Relaxed structures: amorphous La50Zr26Ba24 oxide

A learned potential made each cell by melting and quenching, and DFT then relaxed it at 0 K.

A cell of the glass, with its volume free (Ba10La20O60Zr10), relaxed in r2SCAN+rVV10:
100
Lattice="12.0638 0 0 0 12.0638 0 0 0 12.0638" pbc="T T T"
O 6.854 1.706 0.182
O 1.725 8.796 0.268
Zr 5.669 0.008 0.372
Zr 11.51 4.067 0.477
O 4.549 10.233 0.503
La 8.966 0.639 0.581
La 11.868 7.573 0.659
O 0.821 5.6 0.934
Zr 8.285 5.666 1.23
O 9.133 7.585 1.174
O 4.4 1.27 1.461
O 6.348 6.364 1.601
La 5.612 3.404 1.663
O 10.17 5.097 1.664
O 9.713 10.424 1.684
O 0.513 11.41 1.665
La 5.912 8.83 1.958
Ba 1.753 1.774 2.179
O 7.746 3.946 2.248
O 6.434 11.377 2.282
O 11.916 3.353 2.422
La 2.166 9.367 2.552
O 9.704 0.869 2.903
Zr 11.062 11.379 2.92
O 3.608 4.239 2.978
O 0.154 8.018 2.971
O 2.816 11.542 3.186
La 9.747 3.344 3.269
La 9.591 8.102 3.427
O 4.115 8.437 3.449
Ba 1.17 5.444 3.474
La 4.902 0.333 3.726
O 7.41 8.745 3.775
O 5.681 2.524 4.081
O 9.024 5.755 4.055
O 0.21 0.479 4.367
Ba 6.431 6.213 4.403
Ba 8.065 11.198 4.379
O 10.548 10.129 4.461
Zr 3.946 3.51 4.742
O 3.053 1.659 4.894
O 1.638 9.769 5.05
Zr 1.993 11.785 5.108
O 9.888 3.375 5.626
O 11.844 6.063 5.578
O 4.058 11.186 5.677
La 11.868 8.483 5.849
O 2.351 4.2 5.852
O 9.662 7.673 5.873
La 3.762 8.814 5.905
O 5.217 4.483 5.997
Zr 9.779 5.552 5.955
O 7.02 0.487 6.308
La 11.286 1.384 6.406
La 6.962 2.848 6.478
O 5.462 7.444 6.48
O 1.387 0.42 6.896
O 8.011 5.296 6.912
O 2.379 7.336 7.201
La 2.612 2.35 7.419
La 0.901 5.25 7.518
Ba 7.735 8.138 7.462
La 5.162 11.728 7.632
O 4.933 1.989 7.665
O 0.256 2.862 7.818
La 4.496 5.838 7.843
O 10.577 5.685 8.024
O 10.544 11.839 7.984
O 11.665 8.748 8.194
O 3.838 9.735 8.336
O 6.786 10.277 8.607
O 7.761 2.748 8.676
O 2.936 4.239 8.738
Ba 8.198 0.236 9.113
La 8.558 4.837 9.308
La 2.088 8.521 9.277
Zr 11.251 10.446 9.342
O 6.232 5.481 9.352
O 0.899 6.596 9.574
Zr 10.896 7.034 9.565
O 8.903 7.454 9.62
O 0.984 10.965 9.741
Ba 11.833 1.63 10.111
Ba 5.495 2.748 10.086
O 4.243 7.224 10.208
La 5.322 9.601 10.291
O 4.881 0.08 10.473
O 10.068 11.445 10.725
O 11.048 8.79 10.753
O 10.8 5.574 11.001
Ba 2.445 5.112 11.159
Zr 5.848 6.248 11.214
O 7.685 5.177 11.494
O 6.585 8.16 11.605
La 8.81 9.218 11.614
O 7.333 11.064 11.613
O 1.031 2.931 11.787
O 4.829 4.621 11.842
Ba 2.273 11.304 11.845
O 10.237 2.5 11.909

A cell of the glass, with its volume free (Ba9La20O61Zr11), relaxed in r2SCAN+rVV10:
101
Lattice="11.9797 0 0 0 11.9797 0 0 0 11.9797" pbc="T T T"
O 6.502 10.692 0.042
La 1.228 10.413 0.078
O 10.232 6.563 0.241
La 5.991 3.198 0.287
O 0.685 5.348 0.313
Zr 11.668 1.409 0.446
Zr 10.871 4.605 0.688
La 8.299 0.32 0.785
Ba 3.165 7.037 0.857
O 9.829 2.517 0.964
O 0.807 8.293 1.14
La 10.266 8.709 1.07
La 4.449 11.643 1.201
O 7.363 4.807 1.41
O 11.685 11.633 1.414
O 4.367 4.592 1.616
Zr 6.957 9.24 1.744
O 0.739 2.45 1.813
O 5.265 8.166 1.875
O 6.984 1.77 2.033
O 8.833 10.365 1.998
O 2.358 10.522 2.223
O 10.461 4.813 2.668
O 3.663 1.041 2.835
O 7.857 7.733 2.769
La 6.006 6.041 2.907
O 6.228 10.786 2.918
La 8.681 3.3 3.012
La 1.362 0.479 3.36
O 10.716 8.327 3.373
La 3.763 3.229 3.523
La 0.991 8.795 3.455
O 2.825 7.286 3.716
O 9.287 1.111 4.081
O 7.619 4.985 4.249
Ba 4.152 9.84 4.18
La 9.526 10.291 4.335
La 6.694 0.756 4.428
La 9.311 6.625 4.382
O 11.742 10.803 4.449
Ba 0.397 4.255 4.511
O 2.042 2.352 4.847
O 4.605 5.346 4.761
O 5.208 2.401 4.996
O 2.376 11.337 5.222
Zr 3.389 6.72 5.577
O 10.409 3.317 5.822
O 8.662 8.372 5.766
O 5.338 11.545 5.793
O 11.057 6.051 5.997
O 1.52 8.382 5.983
Zr 9.591 1.386 6.072
O 8.591 11.453 6.18
La 3.606 1.067 6.334
O 4.443 8.243 6.311
O 7.772 2.056 6.385
O 1.892 5.631 6.416
Ba 6.346 4.224 6.522
La 0.643 10.748 6.583
Ba 6.594 9.648 6.783
Zr 0.316 7.213 7.113
O 11.141 0.57 7.258
O 8.559 5.489 7.263
Zr 10.308 4.554 7.494
O 11.241 8.898 7.555
O 4.253 5.64 7.824
La 8.951 7.649 7.987
O 0.339 4.266 8.127
O 2.023 11.958 8.142
O 4.883 1.55 8.214
Zr 2.337 4.942 8.435
Ba 7.058 0.667 8.503
O 9.812 2.796 8.593
Ba 3.237 9.217 8.591
O 10.742 6.382 8.709
O 1.545 7.016 8.739
La 0.394 1.979 8.883
O 2.484 3.013 9.085
O 5.376 10.488 9.104
O 8.026 9.793 9.151
Ba 10.289 10.78 9.24
O 6.875 7.325 9.373
Zr 5.015 6.244 9.628
La 3.58 0.636 9.855
O 3.13 5.552 10.288
Zr 6.449 9.315 10.364
O 4.667 8.037 10.527
Zr 9.435 2.623 10.573
La 0.089 6.96 10.634
O 6.038 4.941 10.659
O 7.584 1.889 10.913
O 11.392 9.166 10.884
O 10.088 0.665 11.017
O 11.551 3.07 11.036
O 1.14 0.835 11.065
O 9.348 4.503 11.129
O 3.309 10.71 11.263
La 7.907 6.19 11.544
Ba 2.37 3.469 11.834
O 4.349 1.588 11.851
O 7.837 8.482 11.932

A cell of the glass, with its volume free (Ba10La20O60Zr10), relaxed in r2SCAN+rVV10:
100
Lattice="11.9515 0 0 0 11.9515 0 0 0 11.9515" pbc="T T T"
O 11.343 0.974 0.03
O 1.561 6.132 0.318
La 6.091 8.146 0.275
O 3.426 3.63 0.365
O 9.474 10.537 0.436
La 0.005 10.573 0.513
O 3.847 0.578 0.604
La 6.128 1.093 0.828
O 4.433 6.393 0.843
O 9.327 3.352 0.887
Zr 9.616 1.388 1.019
O 1.922 8.974 1.12
O 6.351 10.465 1.114
Ba 1.541 1.9 1.362
Zr 2.943 5.049 1.527
Ba 7.024 4.718 1.625
O 10.592 6.373 1.623
O 8.082 8.192 1.616
La 3.481 10.642 1.825
Zr 8.145 10.267 1.959
O 8.156 0.381 2.145
O 11.072 9.073 2.089
O 1.25 11.505 2.097
La 0.706 7.404 2.352
O 1.195 4.375 2.5
O 10.503 1.556 2.817
O 6.46 2.437 2.765
Ba 10.443 4.11 3.196
O 3.997 4.705 3.318
O 4.715 9.181 3.457
La 9.463 7.625 3.642
O 3.726 0.31 3.722
O 8.214 5.697 3.668
O 8.669 9.881 3.87
Ba 11.421 10.953 4.112
La 4.665 2.39 4.162
La 4.429 7.029 4.154
La 8.183 1.315 4.332
O 2.121 7.056 4.276
O 11.628 7.936 4.88
Ba 1.757 4.545 5.075
O 9.058 3.317 5.221
O 1.829 10.268 5.249
La 4.258 10.648 5.209
O 6.322 0.085 5.339
O 9.838 0.388 5.682
La 7.544 5.15 5.83
Zr 1.468 8.409 5.818
O 6.027 3.223 5.883
O 5.882 6.932 5.897
Ba 7.296 9.255 6.029
O 8.884 7.307 6.123
O 3.313 2.587 6.234
O 3.545 8.269 6.248
O 11.784 4.883 6.843
O 3.463 5.377 6.755
Ba 1.868 0.507 6.909
La 10.171 3.155 7.248
O 11.683 10.513 7.169
Zr 4.659 3.698 7.39
La 10.691 6.839 7.417
La 6.468 0.622 7.599
Zr 4.494 6.956 7.58
O 4.3 11.337 7.584
Zr 10.052 11.727 7.552
O 0.768 8.025 7.713
O 11.595 1.385 7.837
O 8.768 4.929 7.906
O 8.388 10.592 7.861
O 5.806 5.401 8.208
O 8.659 1.339 8.272
O 5.704 8.52 8.402
O 5.877 2.536 8.666
Ba 1.542 4.953 8.885
Zr 0.57 10.016 8.99
O 3.512 3.639 9.075
O 2.579 9.597 9.128
La 7.717 6.793 9.152
Zr 4.609 10.011 9.202
O 3.564 6.602 9.414
O 10.674 11.294 9.602
O 1.316 11.893 9.562
O 10.382 2.999 9.805
O 5.939 11.445 9.768
Zr 11.712 1.403 9.942
O 10.048 6.697 9.881
La 7.966 2.958 10
Ba 3.523 1.377 10.191
La 8.268 10.924 10.277
O 1.13 2.689 10.532
La 4.851 4.809 10.662
O 7.888 8.635 10.694
O 0.143 8.943 10.658
La 2.445 7.965 11.039
O 6.906 5.967 11.062
O 4.395 9.312 11.153
O 8.194 1.074 11.392
O 6.215 3.085 11.555
Ba 11.293 4.644 11.615
La 9.872 7.951 11.869

A cell of the glass, with its volume free (Ba9La20O61Zr11), relaxed in r2SCAN+rVV10:
101
Lattice="11.9596 0 0 0 11.9596 0 0 0 11.9596" pbc="T T T"
O 1.455 8.546 0.088
O 8.742 10.111 0.126
O 0.129 5.181 0.237
La 3.2 10.377 0.222
O 10.69 7.617 0.489
O 8.27 5.335 0.718
O 5.583 7.631 0.794
O 8.135 1.007 0.999
Zr 0.644 6.971 1.008
O 11.071 11.775 1.074
Ba 5.704 1.241 1.342
La 1.978 3.82 1.295
La 5.85 5.316 1.323
Ba 9.67 2.946 1.44
O 2.587 6.162 1.381
O 4.348 3.378 1.569
O 2.554 11.866 1.8
O 4.883 10.722 1.964
O 0.182 2.696 2.328
La 9.028 11.222 2.282
Ba 9.586 6.4 2.713
La 0.634 0.487 2.842
O 0.55 7.031 3.018
La 5.644 8.768 2.957
O 4.746 6.22 3.419
Zr 2.717 6.558 3.473
Zr 3.765 11.698 3.527
O 7.39 7.176 3.636
O 3.176 8.523 3.565
O 5.401 1.014 3.709
O 10.049 4.152 3.713
O 2.252 4.523 3.715
O 10.9 10.932 3.72
O 6.652 4.193 3.788
O 7.697 10.047 3.85
O 2.63 1.572 3.931
O 8.834 0.904 4.214
La 4.328 3.143 4.156
La 0.194 3.721 4.589
Ba 0.401 9.121 4.668
O 4.93 10.454 4.74
O 2.191 11.048 4.719
Zr 6.275 5.948 4.912
La 8.418 3.269 5.122
O 11.894 1.367 5.197
Zr 10.321 0.128 5.39
La 8.638 8.439 5.427
La 6.728 11.715 5.456
O 2.441 6.706 5.682
La 3.558 9.059 5.947
O 4.853 4.904 6.043
O 7.975 5.606 5.985
O 10.581 7.02 6.031
O 4.356 1.579 6.058
O 5.966 7.712 6.066
O 10.493 10.212 6.251
La 2.106 0.916 6.393
O 1.747 3.599 6.541
O 7.653 9.994 6.743
O 10.052 3.865 6.901
Zr 3.033 5.079 6.901
O 9.23 0.666 6.987
O 7.002 2.91 6.962
O 1.797 9.992 7.258
Zr 9.554 5.817 7.393
O 4.893 9.736 7.642
Zr 5.359 1.998 7.708
Ba 0.491 7.701 7.821
O 6.305 0.231 7.947
O 8.499 7.752 7.88
Zr 6.539 8.566 7.919
La 9.435 10.579 8.25
O 4.141 3.65 8.399
O 0.845 0.683 8.48
O 2.372 5.964 8.539
O 3.774 0.796 8.703
La 8.814 2.465 8.67
La 6.175 4.973 8.861
O 11.028 5.969 8.859
Ba 0.663 3.822 8.978
O 8.437 5.005 9.053
Zr 1.429 10.847 9.088
Zr 4.915 11.13 9.145
O 5.828 7.23 9.269
O 11.604 9.794 9.316
O 6.88 9.955 9.558
O 6.468 2.507 9.65
O 9.474 0.387 9.817
O 3.278 10.003 9.813
O 10.276 3.281 10.471
La 4.185 2.649 10.613
Ba 3.622 7.048 10.704
La 9.992 5.453 10.913
O 5.079 4.858 11.013
La 7.629 11.836 10.973
Ba 11.806 1.312 11.066
O 2.011 2.916 11.087
O 1.238 11.188 11.106
O 5.091 11.872 11.078
Ba 7.554 7.993 11.278
La 11.261 9.845 11.676

A cell of the glass, with its volume free (Ba10La20O60Zr10), relaxed in r2SCAN+rVV10:
100
Lattice="12.1594 0 0 0 12.1594 0 0 0 12.1594" pbc="T T T"
La 8.472 1.167 0.122
O 8.143 5.582 0.286
La 0.888 5.407 0.397
O 10.198 2.578 0.527
O 2.383 3.461 0.546
O 6.154 9.562 0.718
La 4.818 11.706 0.746
O 10.275 11.676 0.713
O 3.474 6.293 1.06
O 0.801 10.331 1.096
Ba 5.003 3.28 1.234
La 2.298 8.418 1.162
O 0.69 0.906 1.269
Ba 6.419 6.954 1.531
O 6.868 0.334 1.611
La 9.658 4.544 1.716
O 0.125 7.335 1.897
O 8.92 8.584 1.913
O 3.397 10.334 2.064
O 3.258 0.986 2.16
Zr 1.615 2.699 2.273
O 0.152 4.079 2.34
Zr 1.755 11.644 2.53
La 11.023 9.288 2.617
La 7.414 10.181 2.642
La 10.807 0.801 2.789
O 5.772 5.064 3.133
O 9.269 2.669 3.178
O 3.092 3.495 3.353
O 0.047 11.122 3.523
La 3.729 5.768 3.616
O 5.805 8.589 3.57
O 2.716 8.157 3.733
O 9.289 11.232 3.688
O 1.119 1.428 3.863
O 9.919 5.297 3.978
Zr 4.22 9.7 4.028
O 5.549 11.354 4.225
Ba 0.072 6.279 4.25
Ba 7.385 1.265 4.374
O 2.695 11.297 4.365
La 3.681 1.314 4.505
Zr 10.135 3.523 4.88
O 11.466 8.794 4.919
O 10.664 1.448 5.175
O 12.039 3.84 5.572
Ba 6.696 4.846 5.627
La 1.306 9.877 5.611
O 5.355 2.441 5.656
Zr 0.471 1.762 5.883
O 4.03 5.598 5.872
La 10.039 10.954 5.914
O 3.948 9.45 6.061
O 8.73 3.358 6.211
O 0.373 11.911 6.282
O 2.501 2.193 6.408
O 8.206 0.169 6.453
Ba 6.162 10.912 6.876
La 4.354 7.405 7.179
O 6.605 6.712 7.322
Zr 4.437 2.531 7.504
O 8.62 9.427 7.639
O 11.968 2.06 7.813
La 9.356 1.8 7.881
Ba 1.378 4.397 7.897
O 1.246 9.847 7.953
O 4.64 0.643 8.071
O 10.344 11.792 8.082
O 6.109 3.185 8.497
Zr 7.647 7.908 8.529
O 2.617 6.798 8.626
La 0.34 12.005 8.649
O 5.733 8.934 8.732
O 3.254 3.21 9.048
Ba 0.316 8.006 9.25
Ba 3.432 10.513 9.209
O 8.874 6.595 9.405
O 9.497 3.414 9.674
La 9.205 10.728 9.725
O 8.273 0.637 9.948
La 5.993 1.333 10.006
La 7.567 4.796 10.285
O 0.699 3.962 10.433
O 7.928 8.94 10.443
O 11.409 10.326 10.441
O 5.622 11.124 10.642
O 11.689 1.242 10.719
La 3.633 6.494 10.723
O 1.756 11.851 10.712
La 2.228 2.077 10.847
O 5.932 6.859 10.768
Zr 11.019 3.224 10.895
Zr 5.912 9.087 10.934
O 3.862 8.768 11.183
O 1.412 7.282 11.321
O 4.345 1.449 11.592
O 6.969 2.867 11.619
Ba 9.71 7.501 11.764
O 10.875 5.083 11.902
Zr 12.11 11.645 11.886

A cell of the glass, with its volume free (Ba10La20O60Zr10), relaxed in r2SCAN+rVV10:
100
Lattice="12.025 0 0 0 12.025 0 0 0 12.025" pbc="T T T"
Zr 6.432 3.519 0.091
Zr 0.214 4.619 0.225
O 7.578 8.218 0.193
O 11.967 0.005 0.408
O 10.743 3.15 0.432
O 1.922 3.444 0.434
La 9.055 1.342 0.498
O 2.134 9.874 0.942
O 1.372 6.188 1.038
O 10.488 9.007 1.201
Zr 3.747 2.965 1.294
O 8.074 3.547 1.289
O 5.16 4.753 1.273
O 3.105 1.04 1.483
La 5.588 11.883 1.518
La 5.609 7.247 1.57
O 5.606 2.19 1.782
O 9.377 5.939 1.768
La 11.375 7.132 2.04
O 5.324 9.505 2.006
La 0.171 10.39 2.054
O 8.018 11.865 2.059
Ba 0.452 1.85 2.154
Zr 9.773 4.069 2.384
O 11.779 4.52 2.464
Ba 8.331 9.186 2.713
O 9.834 1.972 2.874
O 3.142 3.481 3.161
La 2.287 5.735 3.157
O 4.046 7.198 3.411
O 1.032 8.201 3.416
La 3.396 9.549 3.395
Ba 6.438 3.855 3.606
O 10.375 11.01 3.704
O 1.506 11.411 3.676
O 4.672 11.676 3.703
O 7.259 6.825 3.829
Zr 9.043 0.413 3.969
O 10.139 7.607 4.106
La 3.036 1.228 4.166
O 9.228 4.476 4.295
Zr 8.875 6.398 5
O 7.441 11.824 5.131
O 1.344 5.76 5.252
O 1.028 1.607 5.413
O 5.136 1.909 5.398
La 11.946 11.507 5.513
O 10.029 0.957 5.637
La 0.055 7.75 5.588
O 4.798 9.677 5.551
Zr 5.467 11.655 5.667
Ba 5.604 7.144 5.828
Ba 11.37 3.569 5.853
O 6.718 4.45 6.023
O 3.39 11.993 6.268
O 1.411 9.697 6.533
O 10.402 6.18 6.61
O 8.014 7.453 6.595
O 10.66 9.402 6.853
Zr 5.479 3.132 6.957
La 2.468 5.688 7.299
La 2.019 1.302 7.554
O 4.651 4.941 7.641
La 3.643 9.879 7.611
Ba 8.62 0.094 7.68
O 1.501 3.704 7.745
O 5.665 11.423 7.766
O 0.89 7.389 7.932
Zr 9.297 8.302 7.97
O 11.962 11.762 8.023
O 6.886 2.299 8.078
Ba 8.243 4.555 8.121
O 4.074 2.248 8.334
Zr 0.327 9.725 8.3
O 10.465 3.487 8.358
O 4.772 7.996 8.383
O 8.289 9.681 8.909
La 11.448 5.831 9.015
O 9.187 6.682 9.271
O 11.01 8.725 9.432
O 1.984 10.079 9.478
La 5.569 1.08 9.681
O 2.779 5.788 9.72
La 5.04 6.132 9.734
La 11.338 1.924 9.786
O 1.656 1.331 9.929
La 2.631 3.488 10.029
O 9.559 0.615 10.332
O 0.347 4.069 10.33
Ba 6.061 9.418 10.411
O 6.999 4.935 10.755
Ba 9.827 10.156 11.066
Ba 2.064 7.855 11.178
O 4.73 11.516 11.214
O 4.578 2.942 11.268
O 7.036 1.683 11.442
O 11.169 6.203 11.474
O 4.64 7.509 11.502
La 2.301 11.67 11.506
La 8.763 6.403 11.59
